Relaxed structures: amorphous SiO2/HfO2 with an oxide layer of 75% Nb and 25% In

Each slab has the added oxide between SiO2 below and HfO2 above. Learned potentials melted, quenched and relaxed it. DFT then relaxed only its middle, for up to 12 steps.

A slab (Hf24In2Nb6O114Si24), relaxed in r2SCAN:
170
Lattice="10.5 0 0 0 10.5 0 0 0 29" pbc="T T F"
O 1.002 2.716 5.012
O 2.278 7.878 5.033
O 2.104 0.169 5.074
O 9.487 4.816 5.129
O 1.642 5.239 5.14
O 3.65 2.209 5.277
O 10.461 9.365 5.336
Si 2.14 1.703 5.626
Si 0.465 4.179 5.554
Si 1.547 9.244 5.615
O 4.192 6.049 5.719
Si 2.596 6.413 5.738
O 9.032 7.354 5.719
O 7.857 9.764 5.682
O 6.905 5.936 5.777
O 5.622 3.816 5.876
O 6.033 1.217 6.048
Si 8.516 5.862 5.99
Si 9.152 8.893 6.148
Si 4.952 2.414 6.224
Si 5.515 5.344 6.391
Si 6.982 0.121 6.751
O 0.287 3.91 7.144
O 1.738 9.137 7.219
O 2.01 1.713 7.262
O 2.138 6.531 7.293
O 8.753 5.523 7.554
O 6.092 9.52 7.581
O 8.085 0.843 7.734
O 4.447 2.524 7.775
O 9.304 9.105 7.783
O 5.449 5.414 8.027
O 3.814 0.083 8.142
Si 2.284 7.912 8.116
Si 9.769 4.477 8.244
Si 3.244 1.565 8.305
O 3.886 8.082 8.364
Si 4.805 9.402 8.552
Si 8.914 10.337 8.781
O 8.891 3.319 8.964
O 0.089 5.305 9.33
O 1.398 7.791 9.433
Si 5.354 5.045 9.596
O 10.236 0.2 9.747
O 2.874 2.02 9.831
O 3.902 4.37 9.875
O 7.822 10.066 9.956
O 6.663 4.213 10.117
O 5.246 9.464 10.074
Si 8.103 3.494 10.383
O 5.309 6.416 10.464
Si 2.929 3.389 10.745
Si 0.162 4.934 10.897
O 7.815 2.027 10.988
O 1.408 3.906 10.998
Si 1.432 7.58 11.017
Si 7.723 0.453 11.323
O 9.194 4.325 11.305
O 2.97 7.342 11.441
Si 0.055 10.423 11.351
O 0.51 6.374 11.578
O 0.868 8.999 11.593
Si 5.11 9.687 11.656
Si 4.499 6.91 11.76
O 3.65 10.236 11.974
O 6.366 0.108 12.109
O 9.074 10.476 12.148
O 3.594 3.395 12.225
O 0.857 0.9 12.333
O 5.318 8.2 12.353
O 4.517 5.843 12.969
Si 3.71 4.466 13.463
Nb 2.43 9.91 13.498
O 8.655 2.43 13.934
O 2.239 5.034 13.913
Hf 10.046 1.089 14.164
O 3.355 8.518 14.217
O 9.771 5.076 14.322
O 0.697 9.565 14.254
O 2.89 0.904 14.405
O 0.947 2.637 14.557
O 4.598 3.871 14.626
O 7.355 5.485 14.649
In 5.175 7.599 14.878
O 7.236 7.976 15.03
O 8.403 0.134 15.264
Hf 8.213 3.751 15.29
Nb 0.941 4.663 15.29
Nb 8.757 6.634 15.302
O 5.455 9.497 15.925
O 0.316 0.841 16.047
Nb 2.104 1.815 16.022
O 0.472 6.324 16.072
O 2.447 3.745 16.25
O 9.282 8.333 16.188
O 4.561 6.2 16.314
O 6.672 3.173 16.361
O 9.951 3.556 16.445
In 0.635 9.318 16.419
Nb 7.536 9.561 16.444
O 4.099 1.862 16.636
Hf 4.868 3.846 16.596
O 2.616 10.335 16.687
O 8.556 5.829 16.91
Nb 4.456 10.467 17.316
O 6.433 0.557 17.513
O 6.605 8.054 17.79
O 1.546 1.872 17.944
O 0.953 8.113 18.038
O 1.095 4.841 18.155
O 5.857 4.977 18.152
Hf 10.289 6.363 18.239
Hf 5.047 6.865 18.169
O 8.483 9.679 18.186
O 3.923 8.722 18.272
Hf 10.319 2.996 18.39
O 8.956 1.728 18.912
O 9.192 4.511 19.03
O 4.308 0.705 19.073
O 3.587 3.378 19.182
Hf 7.119 1.323 19.309
O 3.504 6.504 19.413
O 8.812 6.898 19.48
Hf 2.287 8.33 19.52
Hf 7.597 8.452 19.507
Hf 2.619 1.577 19.634
Hf 7.364 5 19.561
Hf 2.396 4.844 19.655
O 6.579 3.153 20.015
O 6.27 6.752 20.034
O 1.64 10.193 19.992
O 1.089 3.115 20.124
O 1.043 6.657 20.07
O 6.54 10.106 20.145
O 2.343 1.424 21.718
O 7.59 1.42 21.706
O 2.346 4.922 21.724
O 7.593 4.927 21.708
O 2.343 8.417 21.717
O 7.591 8.419 21.712
O 5.063 1.412 21.906
O 10.318 1.422 21.907
O 5.068 4.915 21.915
O 10.319 4.919 21.912
O 5.066 8.413 21.912
O 10.318 8.42 21.906
Hf 0.936 3.171 22.206
Hf 6.179 3.164 22.189
Hf 0.937 6.67 22.203
Hf 6.185 6.665 22.2
Hf 0.934 10.17 22.197
Hf 6.18 10.165 22.195
Hf 3.599 1.412 23.302
Hf 8.846 1.419 23.291
Hf 3.602 4.912 23.308
Hf 8.846 4.919 23.294
Hf 3.598 8.411 23.303
Hf 8.849 8.419 23.294
O 2.307 3.164 23.681
O 4.75 3.159 23.725
O 7.554 3.172 23.657
O 9.994 3.168 23.727
O 2.307 6.671 23.68
O 4.75 6.661 23.73
O 7.556 6.67 23.673
O 9.996 6.671 23.721
O 2.307 10.169 23.669
O 4.75 10.162 23.728
O 7.555 10.175 23.664
O 9.996 10.169 23.72

A slab (Hf24In2Nb6O114Si24), relaxed in r2SCAN:
170
Lattice="10.5 0 0 0 10.5 0 0 0 30" pbc="T T F"
O 3.56 4.599 5.462
O 1.228 3.155 5.665
O 6.222 5.467 5.716
O 5.62 2.829 5.788
O 1.014 5.761 5.815
O 0.452 0.403 6.059
Si 5.069 4.354 6.108
Si 2.032 4.522 6.113
O 8.871 6.285 6.129
O 6.392 0.08 6.173
O 6.923 8.059 6.237
O 0.21 8.219 6.319
Si 7.275 6.494 6.471
Si 0.953 1.858 6.626
Si 10.4 6.647 6.616
Si 6.131 1.59 6.74
Si 10.399 9.663 6.992
Si 7.186 9.444 7.052
O 2.431 1.623 7.235
O 8.786 9.761 7.162
O 7.603 1.926 7.299
O 10.278 2.245 7.68
O 4.848 4.446 7.715
O 2.263 4.556 7.725
O 5.017 1.381 7.893
O 8.531 4.134 8.055
O 7.056 6.276 8.062
Si 8.781 2.547 8.187
O 0.083 6.417 8.226
Si 3.51 1.493 8.427
O 0.661 9.747 8.437
O 6.623 9.384 8.587
Si 3.548 4.322 8.684
Si 7.683 5.137 8.993
O 3.064 0.186 9.236
O 3.448 2.837 9.332
O 2.613 8.047 9.395
Si 1.944 9.551 9.441
O 8.915 2.123 9.741
O 3.466 5.476 9.781
Si 10.2 6.417 9.793
O 8.69 5.943 9.973
O 6.783 4.434 10.146
Si 6.362 9.677 10.158
O 7.023 0.611 10.384
Si 3.253 6.944 10.42
O 0.649 5.32 10.541
O 10.308 7.841 10.537
Si 8.484 1.045 10.852
O 4.727 7.339 10.851
O 7.051 8.424 10.947
O 1.399 9.828 10.918
O 4.947 9.894 10.979
O 9.39 10.243 11.061
Si 0.028 9.167 11.457
Si 6.878 4.646 11.776
O 2.335 6.815 11.77
Si 5.982 7.574 11.826
Si 1.211 5.656 12.024
O 5.729 3.626 12.233
O 8.313 1.763 12.274
O 6.527 6.147 12.257
O 8.248 4.477 12.664
O 1.967 4.428 12.776
O 4.362 1.451 12.854
O 10.487 6.169 12.943
Nb 4.452 10.039 12.865
O 0.181 8.876 13.033
O 2.83 9.412 13.041
O 5.564 8.404 13.151
Si 5.249 2.673 13.423
Si 7.827 1.239 13.718
O 7.303 10.179 13.672
Nb 9.049 5.509 14.1
O 6.545 2.119 14.207
O 4.281 3.546 14.382
Nb 2.456 3.931 14.547
Nb 1.458 8.596 14.519
O 9.006 1.473 14.738
O 8.433 7.032 14.807
O 0.16 4.617 14.921
Si 6.491 9.448 14.928
O 5.017 10.175 14.909
O 1.536 2.372 15.069
O 3.136 7.982 15.209
O 1.464 10.21 15.303
O 8.27 4.399 15.607
O 0.588 7.432 15.696
O 6.089 8.047 15.707
Hf 9.943 2.856 15.78
O 2.547 5.213 15.791
O 7.556 9.86 16.191
Nb 2.081 1.043 16.679
Hf 4.289 8.527 16.683
Hf 0.785 5.659 16.842
O 0.169 1.225 16.875
O 3.474 2.315 16.872
In 8.01 7.766 16.869
O 6.202 2.815 17.078
O 3.149 10.076 17.32
In 7.374 1.005 17.392
O 8.671 2.669 17.401
O 0.462 3.736 17.375
Nb 7.299 4.322 17.487
O 6.735 6.218 17.543
O 9.439 6.192 17.59
O 3.638 7.259 18.044
Hf 4.571 2.636 18.51
O 1.756 1.439 18.614
O 1.662 5.828 18.59
O 5.707 0.873 18.657
O 5.502 4.493 18.685
O 5.713 8.522 18.655
O 8.873 0.615 18.806
Hf 10.282 2.205 18.766
O 8.723 8.193 18.964
O 8.176 4.405 19.103
Hf 5.403 6.487 19.205
O 3.198 3.553 19.55
O 0.849 9.095 19.546
Hf 8.979 6.23 19.602
Hf 2.206 7.59 19.597
O 0.165 3.686 20.039
Hf 5.381 9.969 20.047
Hf 2.073 0.152 20.076
O 3.451 9.113 20.111
Hf 9.143 9.755 20.168
Hf 1.824 4.596 20.276
O 3.887 1.096 20.412
O 7.101 6.517 20.395
O 0.174 0.913 20.526
O 3.624 6.319 20.467
O 0.339 6.507 20.503
O 7.26 10.129 20.668
O 1.978 2.757 22.095
O 5.481 2.76 22.092
O 8.972 2.763 22.096
O 1.994 8.006 22.088
O 5.487 8.009 22.088
O 8.98 8.011 22.095
O 1.983 0.231 22.284
O 5.487 0.234 22.283
O 8.985 0.233 22.287
O 1.986 5.479 22.288
O 5.486 5.481 22.291
O 8.986 5.485 22.298
Hf 0.234 1.347 22.578
Hf 3.734 1.348 22.573
Hf 7.234 1.352 22.576
Hf 0.238 6.594 22.578
Hf 3.738 6.597 22.575
Hf 7.235 6.6 22.58
Hf 1.984 4.011 23.681
Hf 5.483 4.011 23.68
Hf 8.982 4.012 23.685
Hf 1.988 9.259 23.673
Hf 5.487 9.262 23.673
Hf 8.986 9.263 23.678
O 3.733 2.717 24.048
O 0.243 7.965 24.045
O 3.742 7.968 24.046
O 0.228 2.715 24.051
O 7.227 2.719 24.053
O 0.238 5.157 24.11
O 3.732 5.16 24.106
O 7.233 5.162 24.11
O 7.232 7.97 24.052
O 0.236 10.406 24.104
O 3.735 10.41 24.098
O 7.237 10.412 24.101

A slab (Hf24In2Nb6O114Si24), relaxed in r2SCAN:
170
Lattice="10.5 0 0 0 10.5 0 0 0 29" pbc="T T F"
O 8.038 7.598 5.004
O 9.515 9.741 5.027
O 1.297 8.131 5.089
O 1.614 5.299 5.207
O 1.598 0.231 5.254
O 8.597 4.931 5.389
O 2.584 2.646 5.503
O 6.602 9.758 5.483
Si 8.099 9.102 5.634
Si 0.568 9.525 5.587
Si 1.216 6.733 5.93
O 4.185 0.449 5.965
O 0.085 3.268 6.002
Si 1.607 3.85 6.011
Si 8.619 6.443 5.968
Si 2.69 1.112 6.086
O 10.165 6.702 6.37
Si 9.147 3.828 6.465
O 7.977 2.748 6.631
Si 5.559 10.349 6.623
O 8.351 9.051 7.246
O 0.426 9.484 7.213
O 7.773 6.522 7.341
O 2.138 6.81 7.265
O 6.371 1.012 7.37
O 2.039 4.202 7.53
O 2.243 1.185 7.656
O 9.152 0.88 7.831
Si 7.746 1.691 7.827
O 5.19 9.317 7.854
O 9.245 4.48 7.973
Si 9.56 9.828 8.001
Si 2.451 5.575 8.278
Si 8.066 5.465 8.521
O 4.051 5.562 8.523
O 6.657 4.666 8.6
O 2.774 9.309 8.854
Si 2.395 0.39 9.031
Si 4.352 9.422 9.196
O 7.606 2.24 9.325
Si 5.22 4.801 9.446
O 9.755 9.341 9.509
O 4.123 0.637 9.568
O 4.654 3.246 9.636
O 1.588 5.725 9.647
O 8.519 6.317 9.777
O 1.4 0.753 10.165
O 4.935 8.519 10.371
Si 4.576 1.989 10.632
Si 7.611 1.815 10.88
O 5.416 5.499 10.858
Si 9.325 9.652 11.024
O 8.303 0.375 11.059
Si 0.943 5.623 11.12
O 6.031 1.645 11.265
O 0.138 4.253 11.324
Si 8.743 6.753 11.296
O 10.377 6.806 11.49
O 8.468 8.359 11.585
O 3.406 1.97 11.704
O 8.429 2.891 11.747
Si 4.464 8.683 11.946
O 3.189 9.605 11.92
O 0.077 9.752 12.067
Hf 1.887 0.732 12.194
O 2.089 5.866 12.213
Si 9.921 3.21 12.35
O 7.976 5.864 12.325
O 0.373 1.949 12.489
O 5.831 9.143 12.687
In 6.02 5.686 12.841
O 4.17 7.259 12.758
Si 2.736 6.718 13.397
O 5.45 3.8 13.469
In 9.994 8.476 13.587
O 9.756 3.807 13.853
O 1.827 8.004 13.891
O 7.32 1.23 14.008
O 2.127 0.231 14.179
Nb 6.439 9.984 14.262
O 4.955 0.759 14.382
O 8.311 9.482 14.527
Nb 6.092 2.547 14.619
O 3.027 5.736 14.602
O 9.397 6.863 14.582
O 6.584 6.491 14.752
Si 1.909 9.321 14.96
O 3.066 2.793 15.236
O 7.556 3.53 15.346
O 0.344 9.335 15.436
Nb 9.443 3.554 15.693
Nb 8.054 6.811 15.829
O 9.608 1.708 15.932
O 0.706 4.608 15.948
O 6.007 9.167 15.859
Nb 2.733 4.386 15.956
O 3.136 9.289 15.961
Hf 3.605 0.802 16.103
O 5.339 2.233 16.349
Hf 9.191 10.167 16.426
O 8.914 5.356 16.674
O 4.301 4.891 16.824
O 8.515 8.299 16.978
O 1.999 1.16 17.092
O 4.734 0.19 17.812
O 7.515 0.25 17.751
O 1.971 3.824 17.85
O 1.662 6.766 17.771
O 9.874 3.383 17.911
O 6.614 6.828 17.857
Hf 5.726 8.883 17.928
Hf 0.386 5.261 18.012
O 7.062 3.566 18.062
O 10.13 10.498 18.126
Hf 5.99 1.754 18.237
Hf 0.613 1.767 18.337
Hf 5.593 5.073 18.392
O 4.129 8.027 18.615
O 4.658 3.065 18.959
O 9.323 5.52 19.323
Nb 2.614 7.195 19.383
Hf 8.082 7.151 19.537
Hf 8.4 3.57 19.556
Hf 2.943 3.745 19.634
O 4.028 5.529 19.558
Hf 8.54 10.497 19.608
O 6.731 8.912 19.722
O 9.475 1.823 19.807
O 9.27 8.648 19.792
O 1.701 2.089 19.931
O 1.481 5.337 19.921
O 6.955 1.737 19.996
O 6.872 5.29 20.031
O 1.656 8.579 19.974
O 2.76 0.076 21.636
O 8.01 0.075 21.64
O 2.757 3.576 21.638
O 8.009 3.575 21.642
O 2.76 7.075 21.635
O 8.011 7.074 21.641
O 0.231 0.075 21.829
O 5.482 0.076 21.833
O 0.23 3.576 21.833
O 5.48 3.573 21.832
O 0.231 7.076 21.832
O 5.484 7.074 21.832
Hf 1.346 1.827 22.12
Hf 6.597 1.826 22.125
Hf 1.345 5.327 22.119
Hf 6.596 5.324 22.123
Hf 1.347 8.825 22.117
Hf 6.598 8.825 22.122
Hf 4.01 0.074 23.222
Hf 9.262 0.074 23.224
Hf 4.009 3.573 23.223
Hf 9.26 3.575 23.227
Hf 4.01 7.074 23.22
Hf 9.261 7.075 23.225
O 2.714 1.827 23.595
O 5.157 1.824 23.65
O 7.966 1.827 23.6
O 10.408 1.823 23.646
O 2.713 5.33 23.593
O 5.155 5.323 23.645
O 7.964 5.326 23.599
O 10.407 5.326 23.647
O 2.715 8.828 23.592
O 5.157 8.823 23.645
O 7.965 8.828 23.598
O 10.408 8.825 23.645

A slab (Hf24In2Nb6O114Si24), relaxed in r2SCAN:
170
Lattice="10.5 0 0 0 10.5 0 0 0 30" pbc="T T F"
O 6.117 7.909 5.515
O 3.55 8.438 5.453
O 0.806 8.001 5.647
O 8.722 7.001 5.686
O 2.307 5.9 5.894
O 5.354 0.035 6.112
Si 2.321 7.546 6.075
Si 4.986 8.916 6.14
O 6.654 5.325 6.155
Si 7.18 6.887 6.245
O 6.625 2.439 6.517
Si 10.06 7.42 6.551
Si 6.469 0.862 7.037
O 7.717 10.283 6.981
O 0.992 3.598 7.088
Si 6.401 3.985 7.098
Si 1.484 5.181 7.143
O 0.138 6.085 7.312
O 9.618 8.591 7.603
O 4.889 4.062 7.667
O 7.299 7.582 7.731
O 2.421 7.739 7.69
O 4.834 8.659 7.746
Si 8.091 9.01 7.968
O 7.447 4.266 8.297
Si 1.266 2.675 8.423
O 2.571 5.163 8.368
O 0.709 1.144 8.535
Si 3.432 8.661 8.54
O 2.777 10.134 8.533
O 2.889 2.609 8.614
O 6.251 1.048 8.662
Si 3.678 4.028 8.734
O 10.367 3.484 9.199
Si 8.696 3.466 9.322
O 7.955 9.66 9.443
Si 1.586 0.166 9.465
O 8.444 1.869 9.476
Si 7.381 0.672 9.78
O 3.771 8.138 9.992
O 0.925 9.384 10.22
O 4.114 4.244 10.287
O 2.021 1.218 10.637
O 8.316 4.155 10.758
O 6.915 0.691 11.292
Si 3.842 7.835 11.568
Si 4.602 4.821 11.718
O 4.675 6.435 11.68
Si 1.093 8.875 11.767
O 2.234 7.742 11.972
O 5.99 4.065 12.093
Si 1.641 1.24 12.189
Si 7.622 4.095 12.201
O 10.138 8.381 12.295
O 4.523 8.982 12.416
O 0.301 2.097 12.53
O 1.463 10.204 12.63
O 7.639 8.139 12.731
In 6.108 10.148 12.807
O 2.876 1.877 12.962
O 3.522 4.63 12.971
O 7.909 5.477 12.992
O 8.326 2.913 13.123
O 9.147 0.331 13.431
Si 9.535 1.924 13.52
Si 7.384 6.818 13.676
O 5.39 1.319 13.765
Nb 9.125 8.972 13.793
Si 3.892 1.538 14.154
O 5.977 6.752 14.433
O 1.032 4.259 14.481
O 0.557 8.859 14.625
O 7.129 9.627 14.617
Nb 2.727 4.86 14.655
O 8.56 7.216 14.8
O 2.555 6.8 14.852
O 3.339 0.202 14.977
O 10.046 2.048 15.125
O 3.653 2.893 15.092
Si 1.372 7.728 15.505
O 0.29 6.716 16.029
O 9.125 9.527 15.984
O 4.245 5.081 16.145
Si 7.493 9.791 16.181
In 0.385 10.452 16.241
Hf 5.45 6.726 16.342
Nb 0.246 3.474 16.364
O 4.582 8.671 16.448
O 9.47 4.689 16.641
O 2.039 4.144 16.672
O 1.886 8.787 16.72
O 7.136 0.7 16.829
O 7.057 5.621 16.818
Hf 8.954 6.7 16.813
Nb 3.648 10.2 16.764
O 1.844 1.177 16.887
O 7.154 8.334 16.965
O 4.501 1.396 17.094
Nb 3.82 3.237 17.056
O 0.065 2.693 18.102
O 5.222 3.699 18.215
O 10.404 7.325 18.41
O 5.447 6.74 18.535
O 0.333 10.126 18.605
O 2.858 2.925 18.712
O 7.801 3.13 18.749
O 2.661 6.963 18.678
O 5.546 10.014 18.701
O 2.866 10.08 18.698
Hf 6.868 1.215 18.807
O 8.091 6.637 18.81
Hf 6.807 4.956 18.882
O 8.083 10.036 18.863
Hf 1.512 1.362 19.008
Nb 1.474 8.347 19.009
Hf 6.761 8.385 19.143
O 5.29 1.57 20.117
O 10.472 4.842 20.061
Hf 9.356 3.211 20.151
Hf 4.04 6.634 20.189
Hf 4.14 3.325 20.278
Hf 9.556 6.581 20.256
Hf 9.469 10.147 20.275
Hf 4.231 10.184 20.268
O 0.044 1.483 20.393
O 5.386 4.957 20.364
O 8.03 1.327 20.628
O 5.288 8.346 20.55
O 0.228 8.389 20.565
O 2.782 1.321 20.684
O 2.901 4.934 20.716
O 8.025 4.906 20.66
O 8.107 8.372 20.716
O 2.758 8.471 20.657
O 3.954 3.159 22.344
O 9.203 3.156 22.342
O 3.955 6.648 22.342
O 9.203 6.653 22.341
O 3.957 10.149 22.338
O 9.209 10.151 22.341
O 1.424 3.152 22.533
O 6.674 3.153 22.536
O 1.425 6.651 22.533
O 6.675 6.651 22.538
O 6.68 10.15 22.53
O 1.429 10.152 22.54
Hf 2.541 1.403 22.823
Hf 7.792 1.403 22.818
Hf 2.544 4.902 22.824
Hf 7.793 4.902 22.824
Hf 2.544 8.4 22.82
Hf 7.796 8.401 22.824
Hf 5.206 3.152 23.929
Hf 10.455 3.152 23.927
Hf 5.206 6.65 23.93
Hf 10.457 6.651 23.927
Hf 5.209 10.149 23.922
Hf 10.456 10.15 23.929
O 3.909 1.404 24.293
O 6.351 1.399 24.343
O 9.157 1.405 24.295
O 3.91 4.909 24.303
O 9.161 4.909 24.3
O 1.106 8.399 24.35
O 3.913 8.402 24.292
O 9.163 8.403 24.299
O 1.1 1.403 24.352
O 1.104 4.899 24.35
O 6.355 4.898 24.354
O 6.356 8.403 24.35

A slab (Hf24In2Nb6O114Si24), relaxed in r2SCAN:
170
Lattice="10.5 0 0 0 10.5 0 0 0 30" pbc="T T F"
O 10.174 3.996 5.399
O 0.719 6.55 5.467
O 10.313 9.225 5.56
O 7.575 3.194 5.701
O 9.475 1.37 5.79
O 2.319 4.42 5.777
O 6.128 1.006 5.877
Si 0.816 5 6.031
Si 9.132 2.937 6.107
O 4.923 3.544 6.052
Si 0.765 8.012 6.17
O 2.261 8.677 6.231
O 4.152 6.164 6.32
Si 10.264 0.127 6.444
Si 6.217 2.586 6.378
O 5.412 8.695 6.453
O 3.888 0.28 6.63
Si 3.755 4.588 6.55
O 1.303 0.606 6.66
Si 5.433 10.312 6.771
Si 2.505 10.096 7.033
Si 4.936 7.294 7.196
O 0.504 5.069 7.629
O 6.242 6.45 7.643
O 9.269 3.171 7.711
O 0.287 7.834 7.715
O 9.679 10.195 7.907
O 6.409 2.52 8.003
O 3.454 4.271 8.114
O 8.171 8.088 8.064
O 6.099 10.469 8.254
Si 9.75 4.507 8.496
O 4.032 7.667 8.5
Si 9.619 8.668 8.464
O 8.523 5.543 8.623
Si 7.463 6.754 8.636
O 2.544 9.824 8.625
Si 6.594 1.3 9.064
Si 3.249 8.685 9.538
Si 3.114 4.072 9.631
O 8.047 1.336 9.789
O 2.092 2.808 9.874
O 10.224 4.11 9.965
O 9.86 8.691 10.047
O 6.945 6.851 10.165
O 5.586 1.215 10.335
O 2.29 5.316 10.288
O 4.54 4.064 10.44
O 4.22 9.468 10.529
O 2.247 8.019 10.622
Si 0.693 3.043 10.708
O 6.741 9.3 10.889
O 10.344 1.734 10.983
Si 5.474 10.268 11.08
Si 8.77 1.38 11.273
Si 7.001 7.793 11.494
Si 9.578 8.979 11.623
Si 1.899 5.181 11.858
O 8.916 10.41 11.917
O 1.104 3.806 12.099
Si 4.586 3.96 12.054
O 8.52 7.84 12.095
Si 1.779 7.986 12.194
O 8.009 2.353 12.296
O 4.101 2.462 12.321
O 1.162 6.469 12.404
O 0.502 8.957 12.408
O 3.392 5.028 12.598
O 5.939 7.39 12.612
O 5.319 0.088 12.657
O 5.823 4.462 12.943
Si 4.376 1.213 13.293
O 2.931 8.122 13.326
O 2.96 0.636 13.69
In 4.41 6.653 13.656
In 7.079 3.139 13.906
O 0.316 1.915 14.466
O 5.302 1.907 14.506
Hf 1.645 0.601 15.138
O 9.366 6.854 15.169
O 8.449 3.949 15.281
O 3.261 6.106 15.297
O 8.491 1.032 15.636
O 1.231 9.247 15.572
O 2.991 3.362 15.861
O 4.644 8.546 15.901
Hf 9.861 2.57 15.986
Hf 2.676 7.952 15.988
O 3.393 0.698 16.242
Nb 4.387 2.214 16.29
Nb 9.075 5.68 16.345
O 5.725 3.788 16.403
O 0.187 4.439 16.44
O 7.094 8.854 16.401
O 7.199 5.82 16.828
O 0.836 1.415 16.938
Nb 7.755 10.427 16.901
O 6.136 1.073 17.018
Hf 2.163 4.83 16.961
O 1.374 6.762 17.044
Nb 5.246 8.637 17.65
Nb 5.946 4.884 17.869
O 4.022 5.317 17.917
O 3.351 8.033 18.005
O 9.315 2.49 18.239
O 9.415 6.63 18.203
O 9.225 10.078 18.242
O 4.21 2.448 18.294
O 5.641 7.025 18.493
O 4.353 10.262 18.501
O 1.887 3.987 18.73
Hf 0.605 7.741 18.717
O 6.69 9.912 18.672
Hf 0.289 0.994 18.797
O 6.564 2.978 18.763
Nb 5.769 1.23 19.022
O 1.317 9.633 19.008
O 7.191 5.034 19.476
Hf 3.714 6.579 19.732
O 1.771 6.718 19.787
O 1.947 1.376 19.928
Hf 3.126 3.071 19.909
Hf 8.352 3.062 19.917
Hf 8.42 6.468 20.041
Hf 3.063 10.056 20.002
Hf 8.213 9.752 20.114
O 7.18 1.172 20.309
O 7.29 8.075 20.343
O 9.827 8.219 20.367
O 4.428 1.244 20.503
O 9.666 1.233 20.49
O 4.293 4.718 20.459
O 9.5 4.682 20.509
O 4.205 8.37 20.509
O 3.233 2.997 22.13
O 8.483 2.999 22.134
O 3.224 6.483 22.133
O 8.474 6.483 22.134
O 3.231 9.987 22.131
O 8.483 9.987 22.132
O 0.507 2.989 22.324
O 5.758 2.992 22.327
O 0.501 6.485 22.329
O 5.75 6.491 22.333
O 0.507 9.984 22.321
O 5.753 9.988 22.328
Hf 4.643 1.242 22.616
Hf 9.894 1.236 22.614
Hf 4.637 4.74 22.619
Hf 9.884 4.736 22.62
Hf 4.637 8.238 22.62
Hf 9.889 8.235 22.617
Hf 1.974 2.988 23.712
Hf 7.226 2.991 23.717
Hf 1.969 6.484 23.716
Hf 7.221 6.489 23.72
Hf 1.973 9.984 23.712
Hf 7.223 9.988 23.714
O 0.826 1.234 24.139
O 3.265 1.24 24.081
O 6.077 1.24 24.142
O 8.517 1.241 24.081
O 0.819 4.735 24.146
O 3.261 4.737 24.09
O 6.07 4.74 24.148
O 8.511 4.74 24.095
O 0.822 8.237 24.144
O 3.261 8.236 24.087
O 6.072 8.243 24.15
O 8.513 8.236 24.085
